Relaxed structures from a DFT study of these cases:
- a single W adatom on α-cristobalite SiO2(101) with 4.9 single silanols per nm²
- a 2-atom W cluster on α-cristobalite SiO2(101) with 4.9 single silanols per nm²
- a 3-atom W cluster on α-cristobalite SiO2(101) with 4.9 single silanols per nm²
- a 4-atom W cluster on α-cristobalite SiO2(101) with 4.9 single silanols per nm²
- a 5-atom W cluster on α-cristobalite SiO2(101) with 4.9 single silanols per nm²
- a 6-atom W cluster on α-cristobalite SiO2(101) with 4.9 single silanols per nm²

They can include metastable forms and reference structures, such as a clean host or a free molecule. Learned potentials proposed many of the starting structures, and made any amorphous part.

A slab (H16O64Si32W6, net moment 2 μB), relaxed in r2SCAN+rVV10 with the first 40 atoms held:
118
Lattice="12.8567 0 0 -2.0524 12.6918 0 0 0 26.8" pbc="T T F"
H 7.08 2.814 2
H 3.353 5.987 2
H -0.375 9.16 2
H 8.755 12.333 2
H 1.73 0.184 2.474
H 10.859 3.357 2.474
H 7.132 6.53 2.474
H 3.405 9.703 2.474
O 5.86 1.102 3.332
O 2.133 4.275 3.332
O 11.262 7.448 3.332
O 7.535 10.621 3.332
Si 6.589 2.542 3.355
Si 2.862 5.715 3.355
Si -0.866 8.888 3.355
Si 8.264 12.061 3.355
Si 2.254 0.294 3.843
O 9.267 0.518 3.774
Si 11.383 3.467 3.843
O 5.539 3.691 3.774
Si 7.656 6.64 3.843
O 1.812 6.864 3.774
Si 3.929 9.813 3.843
O 10.941 10.037 3.774
O 0 2.816 3.898
O 9.129 5.989 3.898
O 5.402 9.162 3.898
O 1.675 12.335 3.898
Si 5.232 0.017 4.345
O 2.383 1.84 4.29
Si 1.505 3.19 4.345
O 11.512 5.013 4.29
Si 10.634 6.363 4.345
O 7.785 8.186 4.29
Si 6.907 9.536 4.345
O 4.058 11.359 4.29
O 7.806 2.578 4.414
O 4.078 5.75 4.414
O 0.351 8.923 4.414
O 9.48 12.096 4.414
Si 10.774 11.237 4.849
Si 9.104 1.718 4.851
O 10.407 2.673 4.864
Si 5.382 4.897 4.852
O 6.682 5.851 4.861
Si 1.65 8.066 4.855
O 2.953 9.021 4.863
O -0.774 12.186 4.866
O 5.233 0.619 5.85
O 1.527 3.81 5.832
O 10.659 7.003 5.825
O 6.97 10.198 5.807
O 8.889 1.135 6.342
O 10.527 10.65 6.331
O 5.221 4.352 6.364
O 1.462 7.508 6.361
O 5.496 8.506 7.158
Si 6.288 9.916 7.228
Si 4.609 0.393 7.321
O 0.105 2.142 7.289
Si 0.886 3.557 7.289
O 9.29 5.294 7.262
Si 10.026 6.735 7.281
O 1.733 11.693 7.347
O -0.127 4.767 7.628
O 8.979 7.911 7.641
O 5.251 11.108 7.556
O 3.639 1.63 7.69
Si 9.427 1.305 7.86
Si 5.731 4.583 7.886
Si 1.951 7.699 7.894
Si 11.042 10.822 7.853
O 10.892 0.664 8.019
O -0.352 10.152 7.99
O 7.189 3.949 8.13
O 3.438 7.108 8.099
O 9.54 2.86 8.268
O 5.841 6.148 8.28
Si 4.977 7.507 8.33
O 2.051 9.261 8.31
O -1.647 12.374 8.257
O 5.79 0.358 8.429
Si 12.422 1.06 8.379
O 2.069 3.597 8.391
Si 8.747 4.26 8.393
O 11.199 6.779 8.393
O 7.426 9.919 8.371
Si 1.144 10.595 8.382
Si 5.08 12.215 8.721
O 8.396 0.507 8.829
Si 3.43 2.818 8.77
O 4.67 3.833 8.841
Si -0.35 5.901 8.764
O 0.933 6.884 8.847
Si 8.74 9.059 8.76
O 10.017 10.045 8.835
O -0.255 1.736 9.834
O 5.174 8.294 9.755
O 8.975 4.912 9.865
O 1.091 11.211 9.889
H 4.883 10.36 10.004
O 4.898 11.331 10.116
H 9.882 4.885 10.2
O -0.719 5.204 10.187
H 6.048 8.206 10.163
O 8.348 8.394 10.19
O 3.285 2.209 10.278
H -0.266 4.389 10.431
H 2.61 1.503 10.47
H 8.819 7.609 10.483
H 1.859 11.512 10.455
H 0.112 1.19 10.577
W -0.057 11.573 11.957
W 4.307 12.099 12.158
W 4.036 2.182 12.432
W 6.312 1.593 12.649
W 1.625 0.892 12.705
W 2.041 12.622 12.999

A slab (H16O64Si32W6, net moment 2 μB), relaxed in r2SCAN+rVV10 with the first 40 atoms held:
118
Lattice="12.8567 0 0 -2.0524 12.6918 0 0 0 26.8" pbc="T T F"
H 7.08 2.814 2
H 3.353 5.987 2
H -0.375 9.16 2
H 8.755 12.333 2
H 1.73 0.184 2.474
H 10.859 3.357 2.474
H 7.132 6.53 2.474
H 3.405 9.703 2.474
O 5.86 1.102 3.332
O 2.133 4.275 3.332
O 11.262 7.448 3.332
O 7.535 10.621 3.332
Si 6.589 2.542 3.355
Si 2.862 5.715 3.355
Si -0.866 8.888 3.355
Si 8.264 12.061 3.355
Si 2.254 0.294 3.843
O 9.267 0.518 3.774
Si 11.383 3.467 3.843
O 5.539 3.691 3.774
Si 7.656 6.64 3.843
O 1.812 6.864 3.774
Si 3.929 9.813 3.843
O 10.941 10.037 3.774
O 0 2.816 3.898
O 9.129 5.989 3.898
O 5.402 9.162 3.898
O 1.675 12.335 3.898
Si 5.232 0.017 4.345
O 2.383 1.84 4.29
Si 1.505 3.19 4.345
O 11.512 5.013 4.29
Si 10.634 6.363 4.345
O 7.785 8.186 4.29
Si 6.907 9.536 4.345
O 4.058 11.359 4.29
O 7.806 2.578 4.414
O 4.078 5.75 4.414
O 0.351 8.923 4.414
O 9.48 12.096 4.414
Si 9.099 1.721 4.834
Si 10.773 11.236 4.848
O 10.409 2.666 4.867
Si 5.377 4.891 4.852
O 6.68 5.846 4.863
Si 1.652 8.067 4.858
O 2.955 9.022 4.862
O -0.773 12.184 4.867
O 5.242 0.649 5.829
O 1.566 3.79 5.846
O 10.701 7.002 5.823
O 6.942 10.184 5.826
O 8.826 1.129 6.308
O 10.52 10.647 6.328
O 5.205 4.309 6.351
O 1.493 7.516 6.37
O 9.414 5.192 7.194
O 5.683 8.368 7.214
Si 4.721 0.359 7.324
Si 10.122 6.642 7.28
Si 6.405 9.806 7.292
O 0.344 2.043 7.358
Si 1.064 3.492 7.356
O 1.988 11.585 7.363
O 11.003 0.608 7.66
Si 9.537 1.251 7.75
O -0.01 4.642 7.746
O 9.045 7.767 7.698
O 3.688 1.482 7.796
Si 5.799 4.452 7.845
O -0.223 10.145 7.792
Si -1.718 10.749 7.816
O 5.326 10.91 7.787
Si 2.038 7.66 7.892
O 7.29 3.847 7.97
O 3.532 7.067 8.035
O 9.657 2.781 8.232
O 6.021 0.401 8.305
Si 12.438 0.975 8.303
Si 8.832 4.165 8.308
O 5.896 5.997 8.311
O -1.612 12.286 8.313
O 2.271 3.566 8.427
O 11.304 6.667 8.378
Si 5.074 7.382 8.355
O 2.114 9.197 8.386
O 7.61 9.858 8.362
Si 1.234 10.551 8.359
Si 5.24 12.212 8.712
O 8.629 0.392 8.782
Si -0.233 5.838 8.808
O 1.051 6.814 8.848
Si 8.883 8.957 8.781
O 10.204 9.885 8.817
O 4.848 3.618 8.867
Si 3.353 2.492 9.056
H 2.015 0.445 9.535
O 2.015 1.369 9.846
O 12.144 1.537 9.794
O 8.998 4.835 9.784
O 5.245 8.105 9.807
O 0.98 11.207 9.816
H 9.855 4.7 10.205
H 6.12 8.026 10.208
O 8.498 8.338 10.236
H 0.106 1.673 10.288
O -0.585 5.273 10.293
O 4.936 11.748 10.295
H 1.651 11.664 10.371
H 8.916 7.506 10.481
H 4.951 10.807 10.512
H 0.109 4.806 10.766
W 5.125 2.982 10.876
W 5.857 0.605 11.416
W 3.327 1.57 11.507
W 6.389 2.432 12.931
W 4.535 0.545 13.426
W 4.117 2.9 13.503

A slab (H16O64Si32W6), relaxed in r2SCAN+rVV10 with the first 40 atoms held:
118
Lattice="12.8567 0 0 -2.0524 12.6918 0 0 0 26.8" pbc="T T F"
H 7.08 2.814 2
H 3.353 5.987 2
H -0.375 9.16 2
H 8.755 12.333 2
H 1.73 0.184 2.474
H 10.859 3.357 2.474
H 7.132 6.53 2.474
H 3.405 9.703 2.474
O 5.86 1.102 3.332
O 2.133 4.275 3.332
O 11.262 7.448 3.332
O 7.535 10.621 3.332
Si 6.589 2.542 3.355
Si 2.862 5.715 3.355
Si -0.866 8.888 3.355
Si 8.264 12.061 3.355
Si 2.254 0.294 3.843
O 9.267 0.518 3.774
Si 11.383 3.467 3.843
O 5.539 3.691 3.774
Si 7.656 6.64 3.843
O 1.812 6.864 3.774
Si 3.929 9.813 3.843
O 10.941 10.037 3.774
O 0 2.816 3.898
O 9.129 5.989 3.898
O 5.402 9.162 3.898
O 1.675 12.335 3.898
Si 5.232 0.017 4.345
O 2.383 1.84 4.29
Si 1.505 3.19 4.345
O 11.512 5.013 4.29
Si 10.634 6.363 4.345
O 7.785 8.186 4.29
Si 6.907 9.536 4.345
O 4.058 11.359 4.29
O 7.806 2.578 4.414
O 4.078 5.75 4.414
O 0.351 8.923 4.414
O 9.48 12.096 4.414
Si 5.375 4.893 4.836
Si 1.656 8.068 4.843
Si 9.099 1.717 4.856
O 10.405 2.671 4.866
O 6.682 5.843 4.865
O 2.954 9.025 4.864
Si 10.778 11.238 4.854
O -0.774 12.189 4.865
O 5.215 0.679 5.826
O 1.537 3.808 5.831
O 6.969 10.185 5.816
O 10.687 6.944 5.859
O 8.864 1.143 6.347
O 5.134 4.298 6.308
O 1.498 7.486 6.342
O 10.583 10.653 6.349
O 0.09 2.065 7.187
O 5.654 8.406 7.204
Si 4.64 0.429 7.319
Si 0.895 3.467 7.268
O 9.366 5.221 7.34
Si 10.099 6.657 7.334
Si 6.357 9.861 7.266
O 1.809 11.687 7.258
O -0.122 4.69 7.631
O 5.28 10.992 7.65
O 9.069 7.836 7.712
O 3.684 1.601 7.84
Si 5.739 4.447 7.787
Si 2.067 7.686 7.842
Si 9.41 1.242 7.869
O 7.204 3.773 7.86
Si -1.743 10.82 7.871
O 10.884 0.605 7.953
O 3.541 7.074 8.039
O -0.258 10.203 8.027
O 5.919 6.001 8.22
O 2.146 9.245 8.248
Si 12.391 1.04 8.325
Si 5.094 7.383 8.333
Si 1.272 10.601 8.327
O -1.64 12.371 8.303
O 5.862 0.357 8.371
O 9.534 2.782 8.355
O 2.008 3.446 8.417
Si 8.689 4.158 8.354
O 7.538 9.896 8.368
O 11.277 6.666 8.463
Si -0.205 5.866 8.722
O 8.43 0.403 8.842
O 4.744 3.707 8.815
O 1.047 6.866 8.798
Si 8.83 9.025 8.787
O 10.123 9.99 8.847
Si 5.073 12.145 8.771
Si 3.246 2.598 9.102
O 12.409 1.767 9.775
O 8.721 4.874 9.819
O 5.291 8.063 9.807
O 1.378 11.251 9.827
H 2.661 0.264 9.879
O 2.419 1.201 10.026
H 0.403 1.738 10.241
O -0.155 5.179 10.247
H 6.195 8.029 10.155
O 8.432 8.384 10.232
H 2.269 11.328 10.198
O 4.693 11.449 10.193
H 12.098 4.437 10.401
H 5.04 10.565 10.35
H 8.203 4.471 10.527
H 8.884 7.579 10.5
W 4.385 4.111 10.883
W 1.819 4.671 11.284
W 3.033 2.397 11.701
W 3.556 5.873 12.434
W 2.05 3.8 13.492
W 4.4 3.971 13.516

A slab (H16O64Si32W6), relaxed in r2SCAN+rVV10 with the first 40 atoms held:
118
Lattice="12.8567 0 0 -2.0524 12.6918 0 0 0 26.8" pbc="T T F"
H 7.08 2.814 2
H 3.353 5.987 2
H -0.375 9.16 2
H 8.755 12.333 2
H 1.73 0.184 2.474
H 10.859 3.357 2.474
H 7.132 6.53 2.474
H 3.405 9.703 2.474
O 5.86 1.102 3.332
O 2.133 4.275 3.332
O 11.262 7.448 3.332
O 7.535 10.621 3.332
Si 6.589 2.542 3.355
Si 2.862 5.715 3.355
Si -0.866 8.888 3.355
Si 8.264 12.061 3.355
Si 2.254 0.294 3.843
O 9.267 0.518 3.774
Si 11.383 3.467 3.843
O 5.539 3.691 3.774
Si 7.656 6.64 3.843
O 1.812 6.864 3.774
Si 3.929 9.813 3.843
O 10.941 10.037 3.774
O 0 2.816 3.898
O 9.129 5.989 3.898
O 5.402 9.162 3.898
O 1.675 12.335 3.898
Si 5.232 0.017 4.345
O 2.383 1.84 4.29
Si 1.505 3.19 4.345
O 11.512 5.013 4.29
Si 10.634 6.363 4.345
O 7.785 8.186 4.29
Si 6.907 9.536 4.345
O 4.058 11.359 4.29
O 7.806 2.578 4.414
O 4.078 5.75 4.414
O 0.351 8.923 4.414
O 9.48 12.096 4.414
Si 5.375 4.89 4.845
Si 1.651 8.069 4.838
Si 10.775 11.238 4.847
Si 9.102 1.718 4.855
O 10.407 2.673 4.865
O 6.679 5.847 4.866
O 2.955 9.021 4.869
O -0.772 12.185 4.867
O 5.237 0.643 5.845
O 1.543 3.823 5.825
O 10.703 6.98 5.84
O 6.968 10.16 5.83
O 8.886 1.145 6.347
O 5.169 4.292 6.328
O 1.445 7.492 6.331
O 10.543 10.645 6.332
O 0.177 2.037 7.189
O 9.312 5.265 7.243
Si 0.932 3.463 7.271
Si 10.089 6.677 7.298
O 5.623 8.487 7.332
Si 6.393 9.906 7.31
Si 4.716 0.443 7.367
O 1.846 11.72 7.376
O -0.117 4.652 7.652
O 9.077 7.861 7.699
O 5.359 11.077 7.678
O 3.796 1.665 7.845
Si 5.768 4.472 7.812
Si 2.052 7.652 7.816
Si -1.715 10.789 7.825
O 10.94 0.62 7.919
Si 9.477 1.292 7.85
O 7.231 3.803 7.932
O 3.522 7.006 7.909
O -0.234 10.136 7.87
O 5.935 6.036 8.21
Si 12.454 1.01 8.312
O 9.627 2.847 8.274
Si 8.748 4.196 8.331
Si 5.039 7.375 8.339
O 2.148 9.205 8.275
Si 1.259 10.559 8.315
O -1.583 12.334 8.274
O 5.936 0.376 8.418
O 2.063 3.472 8.401
O 11.267 6.648 8.427
O 7.596 9.923 8.39
Si -0.225 5.852 8.713
O 1.044 6.835 8.791
Si 8.879 9.031 8.801
O 10.195 9.968 8.847
Si 5.184 12.211 8.828
O 8.503 0.518 8.87
O 4.749 3.795 8.876
Si 3.316 2.656 9.094
O 12.463 1.704 9.775
O 8.926 4.797 9.83
O 1.274 11.206 9.822
H 2.771 0.287 9.856
O 5.13 7.968 9.858
O 2.532 1.223 10.007
H 8.605 5.683 10.031
H 0.461 1.743 10.231
O 8.633 8.316 10.24
O -0.211 5.218 10.262
H 4.815 10.582 10.3
O 5.035 11.518 10.283
H 11.919 4.62 10.495
H 4.876 7.291 10.523
H 1.059 10.646 10.573
H 7.836 8.566 10.714
W 4.299 4.236 10.948
W 1.719 4.669 11.304
W 3.032 2.431 11.69
W 3.36 5.867 12.613
W 1.903 3.713 13.484
W 4.255 3.945 13.598

A slab (H16O64Si32W6, net moment 2 μB), relaxed in r2SCAN+rVV10 with the first 40 atoms held:
118
Lattice="12.8567 0 0 -2.0524 12.6918 0 0 0 26.8" pbc="T T F"
H 7.08 2.814 2
H 3.353 5.987 2
H -0.375 9.16 2
H 8.755 12.333 2
H 1.73 0.184 2.474
H 10.859 3.357 2.474
H 7.132 6.53 2.474
H 3.405 9.703 2.474
O 5.86 1.102 3.332
O 2.133 4.275 3.332
O 11.262 7.448 3.332
O 7.535 10.621 3.332
Si 6.589 2.542 3.355
Si 2.862 5.715 3.355
Si -0.866 8.888 3.355
Si 8.264 12.061 3.355
Si 2.254 0.294 3.843
O 9.267 0.518 3.774
Si 11.383 3.467 3.843
O 5.539 3.691 3.774
Si 7.656 6.64 3.843
O 1.812 6.864 3.774
Si 3.929 9.813 3.843
O 10.941 10.037 3.774
O 0 2.816 3.898
O 9.129 5.989 3.898
O 5.402 9.162 3.898
O 1.675 12.335 3.898
Si 5.232 0.017 4.345
O 2.383 1.84 4.29
Si 1.505 3.19 4.345
O 11.512 5.013 4.29
Si 10.634 6.363 4.345
O 7.785 8.186 4.29
Si 6.907 9.536 4.345
O 4.058 11.359 4.29
O 7.806 2.578 4.414
O 4.078 5.75 4.414
O 0.351 8.923 4.414
O 9.48 12.096 4.414
Si 10.77 11.236 4.845
Si 9.114 1.718 4.858
O 10.408 2.681 4.864
Si 5.38 4.895 4.855
O 6.682 5.849 4.863
Si 1.649 8.062 4.853
O 2.949 9.025 4.864
O -0.775 12.185 4.868
O 1.498 3.862 5.803
O 10.687 7.026 5.812
O 6.952 10.201 5.813
O 5.184 0.616 5.853
O 1.488 7.446 6.337
O 10.479 10.651 6.316
O 9 1.14 6.368
O 5.222 4.338 6.37
O 9.343 5.294 7.217
O 5.55 8.514 7.217
O 0.277 2.13 7.346
Si 0.927 3.606 7.281
Si 10.061 6.742 7.264
Si 6.345 9.921 7.273
Si 4.665 0.43 7.374
O 1.831 11.723 7.531
O 8.995 7.896 7.628
O -0.149 4.737 7.681
O -0.271 10.09 7.735
O 5.324 11.109 7.674
O 3.677 1.649 7.786
Si -1.737 10.761 7.794
Si 9.562 1.338 7.883
Si 5.796 4.564 7.873
Si 2.013 7.646 7.858
O 11.041 0.74 8.116
O 7.258 3.921 8.059
O 3.501 7.051 8.062
O 2.115 9.21 8.228
O -1.545 12.306 8.23
O 5.958 0.515 8.347
O 9.637 2.899 8.276
O 2.185 3.771 8.282
O 5.916 6.126 8.254
Si 5.029 7.473 8.35
Si 12.608 1.026 8.416
Si 8.802 4.275 8.36
O 11.236 6.8 8.374
O 7.527 9.94 8.373
Si 1.162 10.506 8.37
Si 5.175 12.307 8.74
Si 3.458 2.914 8.762
Si -0.329 5.921 8.78
O 0.993 6.848 8.83
Si 8.818 9.043 8.761
O 10.137 9.98 8.817
O 8.543 0.528 8.85
O 4.777 3.81 8.886
O 8.982 4.973 9.817
O 5.199 8.188 9.805
O 0.128 1.662 9.872
O 0.95 10.852 9.93
H 9.856 4.894 10.222
O -0.721 5.31 10.234
H 6.057 8.077 10.235
O 8.441 8.374 10.192
O 4.87 11.617 10.224
H 2.005 2.308 10.303
O 2.978 2.461 10.285
H 5.057 10.667 10.294
H 1.168 11.777 10.271
H 8.854 7.538 10.425
H 0.316 1.077 10.642
H -0.142 4.677 10.666
W 3.271 12.208 11.753
W 3.532 1.135 11.905
W 1.295 11.079 12.59
W 1.872 0.173 13.335
W 2.574 12.395 14.119
W 3.358 1.748 14.314

A slab (H16O64Si32W6), relaxed in r2SCAN+rVV10 with the first 40 atoms held:
118
Lattice="12.8567 0 0 -2.0524 12.6918 0 0 0 26.8" pbc="T T F"
H 7.08 2.814 2
H 3.353 5.987 2
H -0.375 9.16 2
H 8.755 12.333 2
H 1.73 0.184 2.474
H 10.859 3.357 2.474
H 7.132 6.53 2.474
H 3.405 9.703 2.474
O 5.86 1.102 3.332
O 2.133 4.275 3.332
O 11.262 7.448 3.332
O 7.535 10.621 3.332
Si 6.589 2.542 3.355
Si 2.862 5.715 3.355
Si -0.866 8.888 3.355
Si 8.264 12.061 3.355
Si 2.254 0.294 3.843
O 9.267 0.518 3.774
Si 11.383 3.467 3.843
O 5.539 3.691 3.774
Si 7.656 6.64 3.843
O 1.812 6.864 3.774
Si 3.929 9.813 3.843
O 10.941 10.037 3.774
O 0 2.816 3.898
O 9.129 5.989 3.898
O 5.402 9.162 3.898
O 1.675 12.335 3.898
Si 5.232 0.017 4.345
O 2.383 1.84 4.29
Si 1.505 3.19 4.345
O 11.512 5.013 4.29
Si 10.634 6.363 4.345
O 7.785 8.186 4.29
Si 6.907 9.536 4.345
O 4.058 11.359 4.29
O 7.806 2.578 4.414
O 4.078 5.75 4.414
O 0.351 8.923 4.414
O 9.48 12.096 4.414
Si 9.099 1.721 4.835
Si 10.773 11.237 4.849
O 10.409 2.666 4.868
Si 5.377 4.891 4.852
O 6.68 5.847 4.863
Si 1.652 8.066 4.858
O 2.955 9.022 4.863
O -0.773 12.184 4.868
O 5.245 0.649 5.828
O 1.563 3.787 5.847
O 10.702 7 5.824
O 6.941 10.189 5.824
O 8.825 1.133 6.311
O 10.518 10.65 6.33
O 5.205 4.313 6.353
O 1.492 7.515 6.37
O 9.399 5.196 7.194
O 5.665 8.382 7.207
Si 4.713 0.365 7.32
Si 10.114 6.644 7.277
Si 6.397 9.816 7.289
O 0.33 2.045 7.358
Si 1.055 3.493 7.356
O 1.97 11.596 7.362
O 10.991 0.612 7.68
O -0.015 4.649 7.74
O 9.038 7.774 7.685
Si 9.526 1.259 7.758
O 3.686 1.5 7.777
O -0.234 10.148 7.807
Si -1.729 10.753 7.823
O 5.321 10.923 7.784
Si 5.789 4.47 7.85
Si 2.031 7.663 7.893
O 7.275 3.854 7.991
O 3.524 7.07 8.046
O 9.644 2.79 8.239
O 6.006 0.405 8.309
Si 12.43 0.981 8.313
Si 8.82 4.174 8.315
O 5.901 6.018 8.302
O -1.622 12.289 8.32
O 2.255 3.562 8.433
O 11.291 6.666 8.381
Si 5.067 7.396 8.353
O 2.11 9.203 8.379
O 7.599 9.86 8.362
Si 1.227 10.555 8.36
Si 5.228 12.219 8.717
O 8.612 0.405 8.79
Si -0.242 5.841 8.806
O 1.038 6.823 8.848
Si 8.872 8.955 8.777
O 10.188 9.889 8.82
O 4.817 3.666 8.874
Si 3.351 2.492 9.05
H 2.024 0.453 9.53
O 2.015 1.378 9.839
O 12.146 1.548 9.804
O 8.995 4.853 9.788
O 5.242 8.122 9.805
O 0.987 11.211 9.821
H 9.864 4.736 10.194
H 6.127 8.064 10.19
O 8.487 8.316 10.224
H 0.109 1.686 10.294
O -0.593 5.269 10.289
O 4.922 11.75 10.298
H 8.854 7.449 10.424
H 1.67 11.656 10.366
H 4.903 10.806 10.501
H 0.096 4.788 10.755
W 5.063 3.054 10.884
W 5.842 0.628 11.414
W 3.342 1.569 11.492
W 6.395 2.47 12.877
W 4.544 0.534 13.431
W 4.126 2.871 13.524

A slab (H16O64Si32W6), relaxed in r2SCAN+rVV10 with the first 40 atoms held:
118
Lattice="12.8567 0 0 -2.0524 12.6918 0 0 0 26.8" pbc="T T F"
H 7.08 2.814 2
H 3.353 5.987 2
H -0.375 9.16 2
H 8.755 12.333 2
H 1.73 0.184 2.474
H 10.859 3.357 2.474
H 7.132 6.53 2.474
H 3.405 9.703 2.474
O 5.86 1.102 3.332
O 2.133 4.275 3.332
O 11.262 7.448 3.332
O 7.535 10.621 3.332
Si 6.589 2.542 3.355
Si 2.862 5.715 3.355
Si -0.866 8.888 3.355
Si 8.264 12.061 3.355
Si 2.254 0.294 3.843
O 9.267 0.518 3.774
Si 11.383 3.467 3.843
O 5.539 3.691 3.774
Si 7.656 6.64 3.843
O 1.812 6.864 3.774
Si 3.929 9.813 3.843
O 10.941 10.037 3.774
O 0 2.816 3.898
O 9.129 5.989 3.898
O 5.402 9.162 3.898
O 1.675 12.335 3.898
Si 5.232 0.017 4.345
O 2.383 1.84 4.29
Si 1.505 3.19 4.345
O 11.512 5.013 4.29
Si 10.634 6.363 4.345
O 7.785 8.186 4.29
Si 6.907 9.536 4.345
O 4.058 11.359 4.29
O 7.806 2.578 4.414
O 4.078 5.75 4.414
O 0.351 8.923 4.414
O 9.48 12.096 4.414
Si 1.646 8.063 4.836
Si 10.78 11.242 4.838
Si 9.106 1.72 4.851
O 10.409 2.674 4.863
Si 5.373 4.89 4.856
O 6.677 5.846 4.865
O 2.953 9.016 4.867
O -0.772 12.192 4.866
O 5.299 0.636 5.832
O 1.513 3.86 5.822
O 10.676 6.994 5.826
O 6.944 10.123 5.858
O 8.934 1.133 6.346
O 5.152 4.316 6.35
O 1.409 7.442 6.301
O 10.572 10.661 6.327
O 9.221 5.267 7.174
Si 4.731 0.368 7.314
O 0.188 2.178 7.264
Si 0.953 3.617 7.319
Si 10.037 6.658 7.263
Si 6.363 9.864 7.342
O 1.917 11.637 7.323
O 5.601 8.44 7.359
O 9.03 7.882 7.639
O 3.683 1.535 7.674
O 5.356 11.057 7.733
O 0.008 4.806 7.827
Si 2.017 7.613 7.776
Si -1.655 10.842 7.802
Si 9.492 1.327 7.855
Si 5.718 4.443 7.863
O 3.474 6.924 7.87
O -0.195 10.172 7.885
O 10.976 0.703 8.008
O 7.186 3.79 7.951
O 2.199 9.17 8.175
O -1.534 12.4 8.214
Si 12.511 1.072 8.315
O 9.604 2.887 8.254
Si 8.696 4.225 8.308
O 5.847 5.994 8.315
Si 1.325 10.523 8.321
O 5.919 0.397 8.404
O 2.171 3.56 8.378
O 11.152 6.617 8.409
Si 4.959 7.342 8.353
O 7.564 9.857 8.445
Si 8.933 9.066 8.719
Si 3.447 2.679 8.791
O 1.003 6.924 8.834
O 10.199 10.048 8.801
Si 5.179 12.239 8.837
O 8.505 0.537 8.851
O 4.74 3.646 8.871
Si -0.445 5.8 9.084
O -0.223 1.708 9.822
O 8.723 4.929 9.769
O 4.974 8.02 9.835
O 1.434 11.085 9.844
H 11.901 3.444 9.874
O 11.655 4.38 10.026
H 0.672 1.762 10.187
O 3.054 2.004 10.219
H 9.574 4.911 10.234
O 8.968 8.39 10.254
O 5.038 11.641 10.329
H 8.287 7.729 10.446
H 4.557 10.817 10.435
H 3.543 1.221 10.49
H 4.495 7.575 10.541
H 1.217 10.395 10.506
W 0.594 7.396 10.895
W 10.895 7.842 11.306
W -0.657 5.599 11.687
W -0.304 9.065 12.565
W 11.143 6.912 13.501
W 0.638 7.156 13.536

A slab (H16O64Si32W6), relaxed in r2SCAN+rVV10 with the first 40 atoms held:
118
Lattice="12.8567 0 0 -2.0524 12.6918 0 0 0 26.8" pbc="T T F"
H 7.08 2.814 2
H 3.353 5.987 2
H -0.375 9.16 2
H 8.755 12.333 2
H 1.73 0.184 2.474
H 10.859 3.357 2.474
H 7.132 6.53 2.474
H 3.405 9.703 2.474
O 5.86 1.102 3.332
O 2.133 4.275 3.332
O 11.262 7.448 3.332
O 7.535 10.621 3.332
Si 6.589 2.542 3.355
Si 2.862 5.715 3.355
Si -0.866 8.888 3.355
Si 8.264 12.061 3.355
Si 2.254 0.294 3.843
O 9.267 0.518 3.774
Si 11.383 3.467 3.843
O 5.539 3.691 3.774
Si 7.656 6.64 3.843
O 1.812 6.864 3.774
Si 3.929 9.813 3.843
O 10.941 10.037 3.774
O 0 2.816 3.898
O 9.129 5.989 3.898
O 5.402 9.162 3.898
O 1.675 12.335 3.898
Si 5.232 0.017 4.345
O 2.383 1.84 4.29
Si 1.505 3.19 4.345
O 11.512 5.013 4.29
Si 10.634 6.363 4.345
O 7.785 8.186 4.29
Si 6.907 9.536 4.345
O 4.058 11.359 4.29
O 7.806 2.578 4.414
O 4.078 5.75 4.414
O 0.351 8.923 4.414
O 9.48 12.096 4.414
Si 9.098 1.718 4.845
Si 5.386 4.899 4.83
O 10.409 2.665 4.865
O 6.681 5.857 4.862
Si 1.649 8.063 4.854
O 2.95 9.02 4.862
Si 10.775 11.234 4.85
O -0.778 12.192 4.865
O 10.698 7.029 5.81
O 6.941 10.196 5.816
O 5.202 0.621 5.855
O 1.56 3.772 5.861
O 8.816 1.153 6.325
O 5.258 4.295 6.319
O 1.474 7.449 6.339
O 10.563 10.614 6.323
O 9.393 5.275 7.209
O 5.489 8.566 7.237
Si 0.953 3.525 7.336
Si 10.091 6.733 7.267
Si 6.317 9.953 7.28
Si 4.681 0.387 7.368
O 0.207 2.105 7.375
O 1.823 11.689 7.45
O 9.015 7.868 7.648
O 10.924 0.602 7.747
O -0.063 4.724 7.692
O 5.329 11.162 7.668
Si 9.474 1.295 7.794
O 3.7 1.614 7.816
Si 5.859 4.598 7.785
Si -1.736 10.77 7.834
Si 2.024 7.641 7.853
O 7.296 3.924 8.046
O 3.499 6.997 8.022
O -0.261 10.134 7.95
O 5.975 6.164 8.108
O 9.67 2.849 8.202
O 2.148 9.201 8.221
O -1.624 12.33 8.232
Si 12.383 0.983 8.333
Si 8.856 4.232 8.328
Si 5.019 7.457 8.317
O 5.907 0.462 8.413
O 11.273 6.776 8.37
O 7.506 9.908 8.372
Si 1.239 10.526 8.432
O 2.137 3.576 8.47
Si 3.552 2.888 8.772
O 4.796 3.898 8.783
Si -0.289 5.902 8.781
O 1.013 6.854 8.847
Si 8.803 9.029 8.761
O 10.103 9.986 8.821
Si 5.165 12.29 8.823
O 8.511 0.563 8.86
O 9.05 4.89 9.806
O 5.135 8.018 9.831
O 12.271 1.482 9.854
O 1.312 10.975 9.963
H 9.952 4.868 10.155
O -0.685 5.257 10.226
H 6.015 8.235 10.162
O 8.448 8.351 10.197
O 5.013 11.669 10.305
O 3.641 2.511 10.423
H 8.794 7.468 10.358
H -0.211 4.474 10.524
H 4.232 11.141 10.495
H 4.527 2.756 10.728
W 0.349 0.614 11.362
W 0.394 11.84 11.47
H -1.03 10.55 11.58
W 2.465 1.52 11.916
W -1.124 11.307 13.296
W 0.349 0.901 13.787
W 2.613 0.227 14.037
H 1.854 1.804 14.698
